Relaxed structures from a DFT study of one Ca atom on free-standing graphene with a single C vacancy whose 3 rim atoms are replaced by N

They can include metastable forms and reference structures, such as a clean host or a free molecule. Learned potentials proposed many of the starting structures, and made any amorphous part.

A slab (C68CaN3), relaxed in r2SCAN+rVV10:
72
Lattice="14.7285 0 0 -7.3642 12.7552 0 0 0 14" pbc="T T F"
C -1.231 6.38 6.033
C 1.229 6.38 6.038
C -1.229 7.794 6.005
C 1.227 7.795 6.009
C -2.456 8.501 6.022
C -0.001 8.504 5.996
C 2.453 8.5 6.028
C -2.447 9.916 6.036
C -0.001 9.922 6.002
C 2.446 9.917 6.041
C -1.226 10.631 6.022
C 1.223 10.631 6.024
C 4.915 0.002 6.116
C 7.363 0.004 6.07
C 9.811 0.002 6.113
C 7.363 1.419 6.111
C 6.13 2.127 6.139
C 8.595 2.127 6.133
C 6.135 3.543 6.148
C 8.591 3.543 6.142
C 4.906 4.248 6.144
C 9.819 4.248 6.133
C -0.001 4.269 6.133
C 2.457 4.257 6.136
C 7.362 4.253 6.142
C 12.268 4.257 6.123
C -2.458 5.671 6.065
C -0.001 5.677 6.057
C 2.455 5.672 6.075
C 4.91 5.668 6.116
C 7.363 5.67 6.142
C 9.817 5.668 6.107
C 3.682 6.377 6.079
C 6.138 6.382 6.134
C 8.587 6.383 6.129
C 11.043 6.377 6.069
C -3.683 7.792 6.055
C 3.68 7.792 6.064
C 4.906 8.498 6.115
C 9.82 8.497 6.106
C -4.893 9.908 6.143
C -3.67 10.622 6.104
C 3.666 10.621 6.11
C -1.226 12.048 6.059
C 1.223 12.048 6.058
C 4.9 1.417 6.165
C 9.826 1.417 6.156
C 3.657 2.114 6.231
C 11.068 2.113 6.217
C 3.676 3.536 6.175
C 11.05 3.536 6.161
C -1.231 3.564 6.171
C 1.229 3.566 6.179
C 6.14 7.803 6.156
C 8.586 7.803 6.151
C 7.362 8.531 6.211
C 4.89 9.908 6.153
C -3.663 12.038 6.151
C 3.662 12.039 6.153
C 2.419 1.399 6.337
C 12.306 1.398 6.325
C -1.196 2.16 6.327
C 1.193 2.159 6.334
C 7.362 9.96 6.315
C -6.092 10.643 6.302
C 6.091 10.642 6.307
C -4.899 12.709 6.312
C 4.895 12.71 6.31
N -0.002 1.543 6.492
N -6.027 11.982 6.462
N 6.027 11.984 6.463
Ca 7.361 12.737 8.004

A slab (C68CaN3, net moment 1 μB), relaxed in r2SCAN+rVV10:
72
Lattice="14.7285 0 0 -7.3642 12.7552 0 0 0 14" pbc="T T F"
N -0.637 2.168 5.383
C 13.252 1.84 6.116
C 12.214 1.322 6.929
C 4.854 12.651 7.125
N 6.036 11.994 7.16
C 11.048 2.103 7.269
C 9.821 1.408 7.426
C 6.102 10.662 7.414
C 3.633 12.002 7.382
C 2.433 12.739 7.449
C 11.071 3.515 7.473
C 9.847 4.24 7.54
C 4.9 9.909 7.493
C 3.66 10.6 7.496
C 7.378 1.416 7.64
C 8.605 2.126 7.553
C 8.611 3.543 7.554
C 7.386 4.26 7.623
C 7.384 5.678 7.633
C 9.836 5.669 7.622
C 8.609 6.392 7.636
C 6.157 7.817 7.622
C 4.919 8.502 7.608
C 7.375 8.559 7.634
C 2.443 9.9 7.619
C 7.367 9.996 7.62
C 1.225 10.618 7.644
C 1.22 12.036 7.585
C 7.367 -0.001 7.653
C 6.157 2.129 7.708
C 6.162 3.55 7.692
C -2.423 4.221 7.71
C -2.44 5.657 7.743
C 4.936 5.676 7.717
C -3.667 6.375 7.676
C 6.161 6.393 7.655
C -3.674 7.796 7.704
C 3.693 7.791 7.69
C 8.601 7.819 7.663
C -4.9 8.516 7.69
C -2.443 8.498 7.747
C 2.459 8.488 7.702
C -4.897 9.94 7.744
C 0.002 9.911 7.724
C -1.22 10.625 7.74
C -1.219 12.046 7.726
C 4.928 0.004 7.781
C 4.934 1.421 7.787
C 4.938 4.258 7.753
C 2.48 5.67 7.838
C -1.215 6.363 7.819
C 1.246 6.371 7.849
C 3.701 6.379 7.751
C -1.219 7.785 7.783
C 1.237 7.783 7.778
C 0.006 8.494 7.77
C -2.44 9.915 7.758
C -3.665 10.63 7.781
C -6.105 10.701 7.781
C -3.661 12.043 7.826
C 3.708 2.123 7.875
C 3.712 3.543 7.85
C 2.488 4.254 7.904
C 0.017 5.663 7.893
C 2.469 1.429 8.007
C 1.278 3.53 8.032
C -1.208 3.597 7.981
C 0.025 4.245 7.989
N -6.067 12.046 7.989
C -4.895 12.722 7.954
C 1.271 2.136 8.141
Ca 14.208 0.783 8.617

A slab (C68CaN3, net moment 1 μB), relaxed in r2SCAN+rVV10:
72
Lattice="14.7285 0 0 -7.3642 12.7552 0 0 0 14" pbc="T T F"
N -1.105 1.933 5.773
Ca 0.405 0.367 6.32
C 13.283 2.25 6.961
C 12.223 1.389 7.541
C -1.241 3.591 7.549
N 6.058 12.018 7.491
C 4.899 12.718 7.628
C 0.002 4.223 7.717
C 1.244 2.074 7.777
C 11.037 2.11 7.807
C 1.254 3.48 7.787
C 11.04 3.54 7.836
C -2.452 4.259 7.794
C 6.117 10.685 7.761
C 0.011 5.636 7.923
C 4.918 9.927 7.913
C 7.382 9.986 7.889
C 3.677 12.037 7.906
C 2.465 1.405 7.992
C 9.822 1.412 8.001
C 3.699 3.526 8.043
C 2.466 4.223 7.953
C 9.831 4.248 7.986
C 2.472 5.647 7.989
C -2.443 5.664 7.979
C 4.93 5.668 8.044
C 9.828 5.675 8.039
C -1.211 6.356 8.001
C 1.242 6.351 8
C 3.697 6.367 8.024
C 6.157 6.389 8.034
C 3.7 7.789 8.025
C 6.159 7.815 7.986
C 4.928 8.51 7.984
C 7.379 8.553 7.976
C 3.685 10.624 7.961
C -6.074 10.665 8.022
N -6.014 12.011 8.023
C 2.463 12.749 8.025
C 3.705 2.108 8.083
C 8.604 2.127 8.094
C 6.154 3.544 8.121
C 8.602 3.543 8.064
C 4.928 4.249 8.08
C 7.379 4.257 8.092
C 7.377 5.676 8.057
C -3.67 6.373 8.06
C 8.603 6.391 8.056
C -3.663 7.786 8.123
C -1.205 7.774 8.108
C 1.245 7.769 8.071
C 8.603 7.815 8.052
C -4.888 8.499 8.109
C 0.019 8.484 8.123
C 2.47 8.487 8.059
C -4.872 9.913 8.135
C 2.467 9.908 8.062
C 1.246 10.618 8.132
C 1.246 12.036 8.135
C -4.86 12.7 8.1
C 4.937 1.41 8.173
C 7.383 1.413 8.169
C 6.158 2.123 8.169
C -2.429 8.485 8.159
C -2.42 9.899 8.213
C 0.023 9.903 8.173
C -3.643 10.61 8.205
C -1.198 10.614 8.219
C -3.629 12.025 8.201
C -1.196 12.036 8.227
C -2.414 12.748 8.215
C 0.024 12.749 8.191

A slab (C68CaN3), relaxed in r2SCAN+rVV10:
72
Lattice="14.7285 0 0 -7.3642 12.7552 0 0 0 14" pbc="T T F"
Ca 7.361 12.734 6
N -0.007 1.54 7.513
N -6.033 11.98 7.547
N 6.022 11.981 7.537
C 2.414 1.396 7.67
C 12.301 1.395 7.674
C -1.201 2.157 7.673
C 1.187 2.156 7.671
C 7.356 9.958 7.687
C -6.097 10.64 7.703
C 6.085 10.64 7.696
C -4.904 12.706 7.695
C 4.89 12.707 7.691
C 4.895 1.414 7.837
C 9.821 1.414 7.84
C 3.652 2.111 7.773
C 11.063 2.11 7.778
C 3.671 3.533 7.827
C 6.13 3.54 7.848
C 8.586 3.54 7.849
C 11.045 3.533 7.831
C -1.236 3.561 7.825
C 1.224 3.563 7.823
C 6.135 7.8 7.843
C 8.581 7.8 7.843
C 7.357 8.528 7.787
C 3.657 12.036 7.849
C 7.358 0.001 7.929
C 9.806 -0.001 7.887
C 7.358 1.416 7.887
C 6.125 2.124 7.86
C 8.59 2.124 7.861
C 4.901 4.245 7.855
C 7.357 4.249 7.851
C 9.814 4.245 7.856
C -0.006 4.266 7.864
C 2.452 4.254 7.866
C 12.263 4.254 7.869
C -2.463 5.668 7.924
C -0.006 5.675 7.937
C 2.45 5.669 7.925
C 4.905 5.665 7.882
C 7.357 5.667 7.851
C 9.811 5.666 7.881
C 3.677 6.374 7.921
C 6.133 6.379 7.862
C 8.581 6.38 7.861
C 11.037 6.374 7.918
C -3.688 7.789 7.936
C 3.674 7.789 7.938
C 4.9 8.495 7.886
C 9.815 8.494 7.888
C -4.898 9.905 7.857
C 4.885 9.905 7.85
C -3.675 10.619 7.896
C 3.661 10.618 7.892
C -3.669 12.035 7.853
C -1.231 12.045 7.941
C 1.218 12.045 7.942
C -2.454 12.754 7.886
C -1.236 6.377 7.958
C 1.224 6.377 7.959
C -1.234 7.791 7.987
C 1.222 7.792 7.989
C -2.461 8.498 7.971
C -0.007 8.501 8
C 2.448 8.497 7.972
C -2.453 9.913 7.96
C -0.006 9.919 7.996
C 2.441 9.914 7.96
C -1.231 10.628 7.976
C 1.218 10.628 7.976

A slab (C68CaN3, net moment 1 μB), relaxed in r2SCAN+rVV10:
72
Lattice="14.7285 0 0 -7.3642 12.7552 0 0 0 14" pbc="T T F"
N 13.501 2.003 5.421
C 12.839 1.787 6.364
Ca 0.319 0.644 6.758
C 12.101 1.306 7.439
N 6.012 11.988 7.609
C 4.847 12.657 7.757
C 11.009 2.1 7.933
C 6.11 10.667 7.959
C 11.055 3.518 8.059
C -2.424 4.234 8.134
C 7.384 9.99 8.091
C -1.186 3.633 8.182
C 9.845 4.241 8.225
C 7.389 8.557 8.218
C 4.923 9.922 8.201
C -6.07 10.677 8.213
N -6.01 12.025 8.232
C 3.663 12.016 8.189
C 9.82 1.41 8.251
C 1.25 2.106 8.31
C 8.616 3.544 8.342
C 0.041 4.24 8.314
C -2.428 5.662 8.263
C 9.844 5.671 8.272
C -3.655 6.375 8.283
C 8.619 6.392 8.304
C -3.654 7.79 8.349
C 6.171 7.818 8.29
C 8.615 7.817 8.278
C -4.879 8.505 8.319
C 4.939 8.51 8.321
C -4.869 9.923 8.345
C 3.687 10.613 8.295
C 2.457 12.743 8.317
C 2.473 1.419 8.43
C 8.612 2.129 8.407
C 1.282 3.505 8.388
C 7.395 4.261 8.411
C 0.033 5.662 8.391
C 7.393 5.678 8.356
C -1.199 6.362 8.368
C 6.172 6.393 8.374
C -1.199 7.782 8.447
C 3.714 7.795 8.431
C -2.422 8.492 8.432
C 2.472 9.908 8.446
C -4.858 12.709 8.403
C 7.393 1.416 8.529
C 3.717 2.116 8.531
C 3.721 3.536 8.529
C 6.173 3.549 8.503
C 2.493 4.239 8.494
C 4.949 4.257 8.511
C 2.492 5.663 8.491
C 4.949 5.675 8.457
C 1.261 6.368 8.469
C 3.715 6.378 8.471
C 1.257 7.782 8.495
C 0.026 8.49 8.505
C 2.482 8.492 8.471
C -2.416 9.906 8.495
C 0.026 9.908 8.541
C -3.64 10.618 8.456
C 1.252 10.619 8.508
C -3.628 12.032 8.501
C 1.249 12.038 8.484
C 4.948 1.415 8.571
C 6.17 2.128 8.555
C -1.196 10.619 8.553
C -1.193 12.042 8.579
C -2.41 12.753 8.57
C 0.028 12.754 8.552

A slab (C68N3, net moment 1 μB), relaxed in r2SCAN+rVV10:
71
Lattice="14.7285 0 0 -7.3642 12.7552 0 0 0 14" pbc="T T F"
N -0.011 1.498 6.826
C 2.404 1.388 6.873
C 4.892 1.41 6.931
C -1.171 2.141 6.935
C 1.161 2.136 6.877
C 3.637 2.101 6.91
C 6.124 2.122 6.948
C 3.666 3.533 6.93
C 1.218 3.558 6.936
C 4.898 4.245 6.949
C 2.449 4.254 6.944
N -6.071 12.001 6.888
C -3.672 12.032 6.939
C -4.932 12.693 6.898
C -2.455 12.75 6.941
C 7.363 0 6.958
C 7.362 1.416 6.96
C 9.831 1.412 6.984
C 12.316 1.393 7
C 8.598 2.123 6.974
C 11.082 2.104 6.991
C 6.131 3.541 6.954
C 8.592 3.541 6.977
C 11.056 3.535 6.987
C -1.224 3.561 6.972
C 9.824 4.246 6.985
C -2.455 4.256 6.991
C -0.002 4.267 6.957
C 7.361 4.252 6.971
C -2.456 5.671 6.992
C -0.001 5.681 6.97
C 2.454 5.671 6.96
C 4.907 5.669 6.964
C 7.362 5.673 6.981
C 9.818 5.67 6.99
C -3.684 6.378 6.993
C -1.228 6.381 6.984
C 1.227 6.382 6.967
C 3.681 6.378 6.963
C 6.136 6.387 6.98
C 8.588 6.388 6.99
C -3.681 7.793 6.992
C -1.226 7.796 6.981
C 1.227 7.796 6.969
C 3.681 7.795 6.969
C 6.138 7.81 6.995
C 8.589 7.81 6.995
C -4.905 8.503 6.995
C -2.452 8.501 6.983
C 0 8.504 6.972
C 2.452 8.503 6.97
C 4.906 8.506 6.982
C 7.363 8.549 7.006
C -4.892 9.915 6.981
C -2.444 9.914 6.97
C 0 9.92 6.967
C 2.446 9.916 6.976
C 4.895 9.921 6.999
C 7.365 9.974 7.026
C -3.67 10.621 6.962
C -1.224 10.628 6.963
C 1.225 10.629 6.966
C 3.67 10.624 6.993
C -6.095 10.673 6.967
C -1.226 12.046 6.955
C 1.226 12.046 6.963
C 3.673 12.036 6.992
C 2.454 12.753 6.973
C 6.099 10.679 7.066
C 4.93 12.701 7.054
N 6.066 12.01 7.174
